Relaxed structures: Cmmm Nb5B6(010) on I41/amd LuVO4(110)

6 cells of Nb5B6(010) on 2 of LuVO4(110), with [100] along [001]; the film is strained by −0.8% and −1.7% in the plane and +0.7% along its normal. The learned potential PET-MAD placed the film on the substrate, for up to three pairs of terminations. DFT then relaxed up to 6 Å on each side of the interface, with the rest of the substrate held and the rest of the film rigid, and the same atoms of each slab alone.

The interface (72 B, 16 Lu, 60 Nb, 64 O and 16 V atoms), relaxed in r2SCAN+rVV10:
228
Lattice="3.3047 5.2397 0 -8.3078 5.2397 0 0 0 56" pbc="T T F"
O -1.312 1.158 6.977
O -1.18 4.079 6.972
O -3.814 6.398 6.977
O -3.682 9.319 6.972
V -1.25 2.621 7.829
V -3.752 7.861 7.829
Lu -5.406 5.241 8.087
Lu 0.4 5.241 8.087
O -2.674 2.278 8.794
O 0.166 2.966 8.804
O -5.176 7.518 8.794
O -2.335 8.206 8.804
O -6.927 5.659 9.547
O -1.12 5.659 9.547
O -3.885 4.825 9.553
O 1.921 4.825 9.553
Lu -4.154 2.621 10.402
Lu 1.653 2.621 10.402
V -8.306 5.239 10.459
V -2.5 5.239 10.459
O -0.198 1.403 11.382
O -2.297 3.83 11.374
O -2.699 6.643 11.382
O -4.799 9.069 11.374
O -5.201 3.83 11.999
O 0.605 3.83 11.999
O -5.606 6.646 11.995
O 0.2 6.646 11.995
Lu -1.251 2.62 12.929
V -5.405 5.24 12.929
V 0.402 5.24 12.929
Lu -3.752 7.86 12.929
O -6.772 4.808 13.855
O -0.966 4.808 13.855
O -4.037 5.672 13.855
O 1.769 5.672 13.855
O 0.285 2.188 14.458
O -2.786 3.052 14.458
O -2.217 7.427 14.458
O -5.288 8.292 14.458
Lu 0 0 15.384
V -4.154 2.62 15.384
V 1.652 2.62 15.384
Lu -2.502 5.24 15.384
O -4.353 4.04 16.31
O 1.453 4.04 16.31
O -6.456 6.439 16.31
O -0.65 6.439 16.31
O -1.052 1.2 16.914
O -1.45 4.04 16.914
O -3.553 6.439 16.914
O -3.951 9.28 16.914
V -1.251 2.62 17.84
Lu -5.405 5.24 17.84
Lu 0.402 5.24 17.84
V -3.752 7.86 17.84
O -2.618 2.188 18.766
O 0.117 3.052 18.766
O -5.12 7.427 18.766
O -2.385 8.292 18.766
O -3.869 4.808 19.369
O 1.937 4.808 19.369
O -6.94 5.672 19.369
O -1.134 5.672 19.369
V 0 0 20.295
Lu -4.154 2.62 20.295
Lu 1.652 2.62 20.295
V -2.502 5.24 20.295
O -0.198 1.406 21.247
O -2.304 3.833 21.247
O -2.693 6.66 21.227
O -4.811 9.059 21.227
O -5.194 3.802 21.823
O 0.603 3.797 21.833
O -5.616 6.678 21.824
O 0.199 6.683 21.834
V -5.405 5.24 22.699
V 0.401 5.24 22.704
Lu -1.251 2.62 22.819
Lu -3.753 7.86 22.801
O -6.802 4.77 23.57
O -0.963 4.785 23.629
O -4.007 5.709 23.57
O 1.765 5.695 23.629
O -2.28 7.455 24.524
O -5.225 8.265 24.524
O 0.15 2.279 24.568
O -2.652 2.962 24.57
Lu -0.002 0.008 25.016
Lu -2.5 5.233 25.017
V -4.15 2.649 25.429
V -6.661 7.833 25.429
O -4.276 4.393 25.913
O -6.535 6.088 25.913
O 1.738 4.312 26.302
O -0.934 6.17 26.301
Nb 0.401 5.241 27.791
Nb -4.016 4.308 27.883
Nb -6.796 6.176 27.883
Nb -2.248 6.908 27.939
Nb -5.258 8.815 27.939
Nb -1.251 2.622 28.023
B -4.552 6.563 28.725
B -2.954 9.16 28.725
B -0.695 0.462 28.787
B -3.433 2.169 28.828
B 0.93 3.075 28.828
B -1.808 4.781 28.787
B 0.135 1.75 29.74
B -2.638 3.494 29.74
B 1.772 4.388 29.734
B -5.406 5.242 29.656
B -0.97 6.096 29.733
B -3.753 7.861 29.673
Nb -2.077 1.31 30.515
Nb -0.426 3.934 30.515
Nb -7.608 4.799 30.493
Nb -3.203 5.684 30.493
Nb -5.948 7.431 30.494
Nb -1.558 8.293 30.493
Nb 0.133 1.751 32.372
Nb -2.636 3.493 32.372
Nb 1.791 4.365 32.379
Nb -5.405 5.242 32.368
Nb -0.99 6.119 32.379
Nb -3.753 7.862 32.369
B -2.078 1.312 33.109
B -4.848 3.059 33.109
B -0.426 3.932 33.109
B -7.617 4.805 33.109
B -3.195 5.678 33.109
B -5.965 7.425 33.109
B -1.251 2.622 34.069
B -4.02 4.369 34.069
B 0.402 5.242 34.069
B -6.789 6.116 34.069
B -2.368 6.989 34.069
B -5.137 8.736 34.069
Nb -0.692 0.439 34.979
Nb -3.461 2.186 34.979
Nb 0.961 3.059 34.979
Nb -6.23 3.932 34.979
Nb -1.809 4.806 34.979
Nb -4.578 6.552 34.979
B -1.25 2.622 35.888
B -4.02 4.369 35.888
B 0.402 5.242 35.888
B -6.789 6.115 35.888
B -2.367 6.988 35.888
B -5.137 8.735 35.888
B -2.077 1.313 36.849
B -4.847 3.06 36.849
B -0.425 3.933 36.849
B -7.616 4.806 36.849
B -3.194 5.68 36.849
B -5.963 7.426 36.849
Nb 0.134 1.75 37.597
Nb -2.635 3.497 37.597
Nb 1.786 4.37 37.597
Nb -5.405 5.243 37.597
Nb -0.983 6.117 37.597
Nb -3.752 7.863 37.597
Nb -2.078 1.314 39.428
Nb -4.847 3.06 39.428
Nb -0.425 3.933 39.428
Nb -7.616 4.807 39.428
Nb -3.195 5.68 39.428
Nb -5.964 7.427 39.428
B 0.133 1.749 40.194
B -2.636 3.496 40.194
B 1.786 4.369 40.194
B -5.405 5.243 40.194
B -0.983 6.116 40.194
B -3.753 7.862 40.194
B -0.693 0.441 41.219
B -3.462 2.187 41.219
B 0.96 3.06 41.219
B -6.231 3.934 41.219
B -1.81 4.807 41.219
B -4.579 6.553 41.219
Nb -1.251 2.623 41.985
Nb -4.02 4.37 41.985
Nb 0.401 5.243 41.985
Nb -6.79 6.116 41.985
Nb -2.368 6.989 41.985
Nb -5.137 8.736 41.985
Nb -0.694 0.44 43.817
Nb -3.463 2.186 43.817
Nb 0.959 3.059 43.817
Nb -6.232 3.933 43.817
Nb -1.81 4.806 43.817
Nb -4.58 6.553 43.817
B -1.253 2.622 44.557
B -4.022 4.369 44.557
B 0.399 5.242 44.557
B -6.792 6.115 44.557
B -2.37 6.988 44.557
B -5.139 8.735 44.557
B -2.079 1.312 45.51
B -4.848 3.058 45.51
B -0.427 3.932 45.51
B -7.618 4.805 45.51
B -3.196 5.678 45.51
B -5.965 7.425 45.51
Nb 0.133 1.748 46.416
Nb -2.636 3.495 46.416
Nb 1.785 4.368 46.416
Nb -5.406 5.241 46.416
Nb -0.984 6.114 46.416
Nb -3.753 7.861 46.416
B -2.078 1.311 47.325
B -4.847 3.058 47.325
B -0.425 3.931 47.325
B -7.616 4.804 47.325
B -3.195 5.677 47.325
B -5.964 7.424 47.325
B -1.252 2.62 48.264
B -4.021 4.367 48.264
B 0.4 5.24 48.264
B -6.791 6.114 48.264
B -2.369 6.987 48.264
B -5.138 8.734 48.264
Nb -0.694 0.438 48.981
Nb -3.464 2.185 48.981
Nb 0.958 3.058 48.981
Nb -6.233 3.931 48.981
Nb -1.811 4.804 48.981
Nb -4.58 6.551 48.981

The strained slab of Cmmm Nb5B6(010) alone (72 B and 60 Nb atoms), relaxed in r2SCAN+rVV10:
132
Lattice="3.3047 5.2397 0 -8.3078 5.2397 0 0 0 34.56" pbc="T T F"
Nb -1.252 2.625 6.75
Nb -4.022 4.371 6.75
Nb 0.398 5.243 6.75
Nb -6.792 6.117 6.75
Nb -2.37 6.99 6.75
Nb -5.139 8.738 6.749
B -0.695 0.441 7.544
B -3.464 2.187 7.544
B 0.958 3.061 7.544
B -6.233 3.934 7.544
B -1.812 4.807 7.545
B -4.581 6.554 7.544
B 0.132 1.751 8.466
B -2.638 3.497 8.466
B 1.784 4.371 8.466
B -5.407 5.244 8.466
B -0.985 6.117 8.466
B -3.754 7.864 8.466
Nb -2.079 1.314 9.281
Nb -4.848 3.061 9.281
Nb -0.427 3.934 9.281
Nb -7.618 4.807 9.281
Nb -3.196 5.681 9.281
Nb -5.965 7.427 9.281
Nb 0.132 1.751 11.159
Nb -2.638 3.497 11.159
Nb 1.784 4.371 11.159
Nb -5.407 5.244 11.159
Nb -0.985 6.117 11.159
Nb -3.754 7.864 11.159
B -2.08 1.314 11.887
B -4.849 3.061 11.887
B -0.427 3.934 11.887
B -7.618 4.807 11.887
B -3.197 5.681 11.887
B -5.966 7.427 11.887
B -1.252 2.624 12.847
B -4.021 4.371 12.847
B 0.4 5.244 12.847
B -6.79 6.118 12.847
B -2.369 6.991 12.847
B -5.138 8.738 12.847
Nb -0.693 0.441 13.757
Nb -3.462 2.188 13.757
Nb 0.96 3.061 13.757
Nb -6.231 3.934 13.757
Nb -1.81 4.808 13.757
Nb -4.579 6.554 13.757
B -1.252 2.624 14.666
B -4.021 4.37 14.666
B 0.401 5.244 14.666
B -6.79 6.117 14.666
B -2.369 6.99 14.666
B -5.138 8.737 14.666
B -2.079 1.315 15.627
B -4.848 3.062 15.627
B -0.426 3.935 15.627
B -7.617 4.809 15.627
B -3.196 5.682 15.627
B -5.965 7.428 15.627
Nb 0.133 1.752 16.375
Nb -2.637 3.499 16.375
Nb 1.785 4.372 16.375
Nb -5.406 5.245 16.375
Nb -0.984 6.119 16.375
Nb -3.753 7.865 16.375
Nb -2.079 1.315 18.206
Nb -4.848 3.062 18.206
Nb -0.427 3.935 18.206
Nb -7.617 4.809 18.206
Nb -3.196 5.682 18.206
Nb -5.965 7.428 18.206
B 0.132 1.751 18.972
B -2.637 3.498 18.972
B 1.784 4.371 18.972
B -5.406 5.245 18.972
B -0.985 6.118 18.972
B -3.754 7.864 18.972
B -0.694 0.443 19.997
B -3.463 2.189 19.997
B 0.958 3.062 19.997
B -6.233 3.936 19.997
B -1.811 4.809 19.997
B -4.58 6.556 19.997
Nb -1.252 2.625 20.764
Nb -4.022 4.372 20.764
Nb 0.4 5.245 20.764
Nb -6.791 6.118 20.764
Nb -2.369 6.991 20.764
Nb -5.139 8.738 20.764
Nb -0.695 0.442 22.595
Nb -3.464 2.188 22.595
Nb 0.958 3.061 22.595
Nb -6.233 3.935 22.595
Nb -1.812 4.808 22.595
Nb -4.581 6.555 22.595
B -1.255 2.624 23.335
B -4.024 4.371 23.335
B 0.398 5.244 23.335
B -6.793 6.117 23.335
B -2.371 6.99 23.335
B -5.141 8.737 23.335
B -2.08 1.314 24.288
B -4.85 3.061 24.288
B -0.428 3.934 24.288
B -7.619 4.807 24.288
B -3.197 5.68 24.288
B -5.967 7.427 24.288
Nb 0.131 1.75 25.194
Nb -2.638 3.497 25.194
Nb 1.784 4.37 25.194
Nb -5.407 5.243 25.194
Nb -0.985 6.117 25.194
Nb -3.755 7.863 25.194
B -2.079 1.313 26.102
B -4.848 3.059 26.102
B -0.427 3.933 26.102
B -7.618 4.806 26.102
B -3.196 5.679 26.102
B -5.965 7.426 26.102
B -1.254 2.623 27.042
B -4.023 4.369 27.042
B 0.399 5.242 27.042
B -6.792 6.116 27.042
B -2.371 6.989 27.042
B -5.14 8.736 27.042
Nb -0.696 0.44 27.759
Nb -3.465 2.187 27.759
Nb 0.957 3.06 27.759
Nb -6.234 3.933 27.759
Nb -1.813 4.806 27.759
Nb -4.582 6.553 27.759

The interface (72 B, 16 Lu, 60 Nb, 64 O and 16 V atoms), relaxed in r2SCAN+rVV10:
228
Lattice="3.3047 5.2397 0 -8.3078 5.2397 0 0 0 56" pbc="T T F"
O -1.312 1.158 6.989
O -1.18 4.079 6.984
O -3.814 6.398 6.989
O -3.682 9.319 6.984
V -1.25 2.621 7.841
V -3.752 7.861 7.841
Lu -5.406 5.241 8.098
Lu 0.4 5.241 8.098
O -2.674 2.278 8.806
O 0.166 2.966 8.815
O -5.176 7.518 8.806
O -2.335 8.206 8.815
O -3.885 4.825 9.565
O 1.921 4.825 9.565
O -6.927 5.659 9.559
O -1.12 5.659 9.559
Lu -4.154 2.621 10.414
Lu 1.653 2.621 10.414
V -8.306 5.239 10.47
V -2.5 5.239 10.47
O -0.198 1.403 11.393
O -2.297 3.83 11.385
O -2.699 6.643 11.393
O -4.799 9.069 11.385
O -5.201 3.83 12.011
O 0.605 3.83 12.011
O -5.606 6.646 12.006
O 0.2 6.646 12.006
Lu -1.251 2.62 12.94
V -5.405 5.24 12.94
V 0.402 5.24 12.94
Lu -3.752 7.86 12.94
O -6.772 4.808 13.866
O -0.966 4.808 13.866
O -4.037 5.672 13.866
O 1.769 5.672 13.866
O 0.285 2.188 14.47
O -2.786 3.052 14.47
O -2.217 7.427 14.47
O -5.288 8.292 14.47
Lu 0 0 15.396
V -4.154 2.62 15.396
V 1.652 2.62 15.396
Lu -2.502 5.24 15.396
O -4.353 4.04 16.322
O 1.453 4.04 16.322
O -6.456 6.439 16.322
O -0.65 6.439 16.322
O -1.052 1.2 16.925
O -1.45 4.04 16.925
O -3.553 6.439 16.925
O -3.951 9.28 16.925
V -1.251 2.62 17.851
Lu -5.405 5.24 17.851
Lu 0.402 5.24 17.851
V -3.752 7.86 17.851
O -2.618 2.188 18.777
O 0.117 3.052 18.777
O -5.12 7.427 18.777
O -2.385 8.292 18.777
O -3.869 4.808 19.381
O 1.937 4.808 19.381
O -6.94 5.672 19.381
O -1.134 5.672 19.381
V 0 0 20.307
Lu -4.154 2.62 20.307
Lu 1.652 2.62 20.307
V -2.502 5.24 20.307
O -0.191 1.423 21.233
O -2.311 3.817 21.233
O -2.7 6.646 21.259
O -4.805 9.074 21.259
O -5.201 3.798 21.845
O 0.612 3.806 21.823
O -5.607 6.682 21.845
O 0.192 6.675 21.823
V -5.404 5.24 22.714
V 0.402 5.24 22.701
Lu -1.25 2.621 22.799
Lu -3.752 7.86 22.832
O -6.765 4.783 23.64
O -0.995 4.771 23.569
O -4.043 5.699 23.64
O 1.8 5.711 23.569
O 0.242 2.221 24.485
O -2.741 3.023 24.486
O -2.35 7.515 24.576
O -5.153 8.208 24.577
Lu 0.001 0.006 25.018
Lu -2.5 5.239 25.018
V 1.648 2.664 25.426
V -0.843 7.82 25.426
O 1.529 4.409 25.91
O -0.723 6.076 25.91
O -4.05 4.3 26.302
O -6.757 6.186 26.302
Nb -5.401 5.247 27.809
Nb 0.264 1.687 27.934
Nb -2.764 3.559 27.934
Nb 1.794 4.299 27.883
Nb -0.988 6.188 27.883
Nb -3.753 7.86 27.967
B -2.048 1.328 28.7
B -0.452 3.919 28.7
B -3.202 5.712 28.738
B -4.3 10.013 28.737
B -5.923 7.408 28.782
B -1.58 8.319 28.782
B -1.25 2.623 29.605
B -4.022 4.383 29.641
B 0.403 5.243 29.572
B -6.786 6.104 29.64
B -2.389 7.005 29.642
B -5.114 8.722 29.641
Nb -1.801 4.811 30.548
Nb 2.606 5.676 30.548
Nb -3.449 2.186 30.555
Nb 0.949 3.062 30.554
Nb -6.224 3.943 30.566
Nb -4.583 6.544 30.566
B -1.25 2.624 31.461
B -4.014 4.371 31.473
B 0.403 5.244 31.456
B -6.793 6.116 31.473
B -2.37 6.99 31.476
B -5.133 8.737 31.476
B -2.075 1.312 32.419
B -4.844 3.062 32.429
B -0.424 3.935 32.419
B -7.616 4.809 32.431
B -3.191 5.678 32.431
B -5.963 7.425 32.428
Nb 0.135 1.75 33.178
Nb -2.634 3.497 33.178
Nb 1.787 4.37 33.178
Nb -5.404 5.244 33.178
Nb -0.982 6.117 33.178
Nb -3.751 7.864 33.178
Nb -2.076 1.314 35.009
Nb -4.846 3.06 35.009
Nb -0.424 3.934 35.009
Nb -7.615 4.807 35.009
Nb -3.193 5.68 35.009
Nb -5.963 7.427 35.009
B 0.134 1.75 35.774
B -2.635 3.496 35.774
B 1.787 4.37 35.774
B -5.404 5.243 35.774
B -0.982 6.116 35.774
B -3.752 7.863 35.774
B -0.692 0.441 36.8
B -3.461 2.187 36.8
B 0.961 3.061 36.8
B -6.23 3.934 36.8
B -1.809 4.807 36.8
B -4.578 6.554 36.8
Nb -1.25 2.623 37.566
Nb -4.019 4.37 37.566
Nb 0.402 5.243 37.566
Nb -6.789 6.116 37.566
Nb -2.367 6.99 37.566
Nb -5.136 8.736 37.566
Nb -0.692 0.44 39.397
Nb -3.462 2.187 39.397
Nb 0.96 3.06 39.397
Nb -6.231 3.933 39.397
Nb -1.809 4.806 39.397
Nb -4.579 6.553 39.397
B -1.251 2.622 40.145
B -4.02 4.369 40.145
B 0.401 5.242 40.145
B -6.79 6.116 40.145
B -2.368 6.989 40.145
B -5.137 8.735 40.145
B -2.076 1.313 41.105
B -4.845 3.059 41.105
B -0.423 3.933 41.105
B -7.614 4.806 41.105
B -3.193 5.679 41.105
B -5.962 7.426 41.105
Nb 0.136 1.749 42.015
Nb -2.634 3.496 42.015
Nb 1.788 4.369 42.015
Nb -5.403 5.242 42.015
Nb -0.981 6.116 42.015
Nb -3.75 7.862 42.015
B -2.076 1.312 42.924
B -4.845 3.059 42.924
B -0.423 3.932 42.924
B -7.614 4.806 42.924
B -3.192 5.679 42.924
B -5.962 7.425 42.924
B -1.25 2.624 43.885
B -4.019 4.37 43.885
B 0.402 5.243 43.885
B -6.789 6.117 43.885
B -2.367 6.99 43.885
B -5.136 8.737 43.885
Nb -0.691 0.442 44.625
Nb -3.46 2.188 44.625
Nb 0.961 3.061 44.625
Nb -6.229 3.935 44.625
Nb -1.808 4.808 44.625
Nb -4.577 6.554 44.625
Nb -1.248 2.622 46.458
Nb -4.017 4.368 46.458
Nb 0.405 5.241 46.458
Nb -6.786 6.115 46.458
Nb -2.365 6.988 46.458
Nb -5.134 8.735 46.458
B -0.69 0.439 47.233
B -3.459 2.185 47.233
B 0.963 3.058 47.233
B -6.228 3.932 47.233
B -1.807 4.805 47.233
B -4.576 6.551 47.233
B 0.136 1.747 48.2
B -2.633 3.494 48.2
B 1.789 4.367 48.2
B -5.402 5.24 48.2
B -0.981 6.114 48.2
B -3.75 7.86 48.2
Nb -2.077 1.311 48.968
Nb -4.846 3.057 48.968
Nb -0.424 3.931 48.968
Nb -7.615 4.804 48.968
Nb -3.193 5.677 48.968
Nb -5.963 7.424 48.968

The strained slab of Cmmm Nb5B6(010) alone (72 B and 60 Nb atoms), relaxed in r2SCAN+rVV10:
132
Lattice="3.3047 5.2397 0 -8.3078 5.2397 0 0 0 34.56" pbc="T T F"
Nb 0.135 1.755 6.761
Nb -2.634 3.502 6.761
Nb 1.788 4.375 6.761
Nb -5.403 5.248 6.761
Nb -0.982 6.121 6.761
Nb -3.751 7.868 6.761
B -2.076 1.318 7.499
B -4.845 3.065 7.499
B -0.423 3.938 7.499
B -7.614 4.812 7.499
B -3.192 5.685 7.499
B -5.962 7.431 7.499
B -1.249 2.628 8.396
B -4.018 4.375 8.396
B 0.403 5.248 8.396
B -6.788 6.122 8.396
B -2.366 6.995 8.396
B -5.135 8.741 8.396
Nb -0.691 0.445 9.345
Nb -3.46 2.192 9.345
Nb 0.962 3.065 9.345
Nb -6.229 3.938 9.345
Nb -1.808 4.812 9.345
Nb -4.577 6.558 9.345
B -1.249 2.628 10.253
B -4.019 4.375 10.253
B 0.403 5.248 10.253
B -6.788 6.122 10.253
B -2.366 6.995 10.253
B -5.135 8.742 10.253
B -2.075 1.319 11.206
B -4.845 3.065 11.206
B -0.423 3.938 11.206
B -7.614 4.812 11.206
B -3.192 5.685 11.206
B -5.962 7.431 11.206
Nb 0.135 1.755 11.967
Nb -2.634 3.502 11.967
Nb 1.788 4.375 11.967
Nb -5.403 5.248 11.967
Nb -0.982 6.122 11.967
Nb -3.751 7.868 11.967
Nb -2.076 1.318 13.798
Nb -4.845 3.065 13.798
Nb -0.424 3.938 13.798
Nb -7.615 4.812 13.798
Nb -3.193 5.685 13.798
Nb -5.962 7.431 13.798
B 0.135 1.754 14.564
B -2.634 3.501 14.564
B 1.787 4.374 14.564
B -5.404 5.248 14.564
B -0.982 6.121 14.564
B -3.751 7.867 14.564
B -0.691 0.446 15.589
B -3.461 2.192 15.589
B 0.961 3.065 15.589
B -6.23 3.939 15.589
B -1.808 4.812 15.589
B -4.578 6.559 15.589
Nb -1.25 2.628 16.355
Nb -4.019 4.375 16.355
Nb 0.403 5.248 16.355
Nb -6.788 6.121 16.355
Nb -2.367 6.994 16.355
Nb -5.136 8.741 16.355
Nb -0.692 0.445 18.186
Nb -3.461 2.191 18.186
Nb 0.96 3.064 18.186
Nb -6.231 3.938 18.186
Nb -1.809 4.811 18.186
Nb -4.578 6.558 18.186
B -1.251 2.627 18.935
B -4.02 4.373 18.935
B 0.402 5.247 18.935
B -6.789 6.12 18.935
B -2.368 6.993 18.935
B -5.137 8.74 18.935
B -2.075 1.317 19.895
B -4.845 3.064 19.895
B -0.423 3.937 19.895
B -7.614 4.811 19.895
B -3.192 5.684 19.895
B -5.961 7.431 19.895
Nb 0.136 1.754 20.805
Nb -2.633 3.501 20.805
Nb 1.788 4.374 20.805
Nb -5.402 5.247 20.805
Nb -0.981 6.12 20.805
Nb -3.75 7.867 20.805
B -2.075 1.317 21.714
B -4.844 3.064 21.714
B -0.423 3.937 21.714
B -7.614 4.81 21.714
B -3.192 5.683 21.714
B -5.961 7.43 21.714
B -1.25 2.628 22.674
B -4.019 4.375 22.674
B 0.403 5.248 22.674
B -6.788 6.121 22.674
B -2.367 6.995 22.674
B -5.136 8.741 22.674
Nb -0.691 0.446 23.415
Nb -3.46 2.193 23.415
Nb 0.962 3.066 23.415
Nb -6.229 3.939 23.415
Nb -1.807 4.812 23.415
Nb -4.577 6.559 23.415
Nb -1.248 2.626 25.247
Nb -4.017 4.373 25.247
Nb 0.405 5.246 25.247
Nb -6.786 6.119 25.247
Nb -2.364 6.993 25.247
Nb -5.134 8.739 25.247
B -0.689 0.443 26.022
B -3.459 2.19 26.022
B 0.963 3.063 26.022
B -6.228 3.936 26.022
B -1.806 4.809 26.022
B -4.576 6.556 26.022
B 0.137 1.752 26.989
B -2.633 3.498 26.989
B 1.789 4.372 26.989
B -5.402 5.245 26.989
B -0.98 6.118 26.989
B -3.749 7.865 26.989
Nb -2.076 1.316 27.758
Nb -4.845 3.062 27.758
Nb -0.424 3.935 27.758
Nb -7.615 4.809 27.758
Nb -3.193 5.682 27.758
Nb -5.962 7.428 27.758
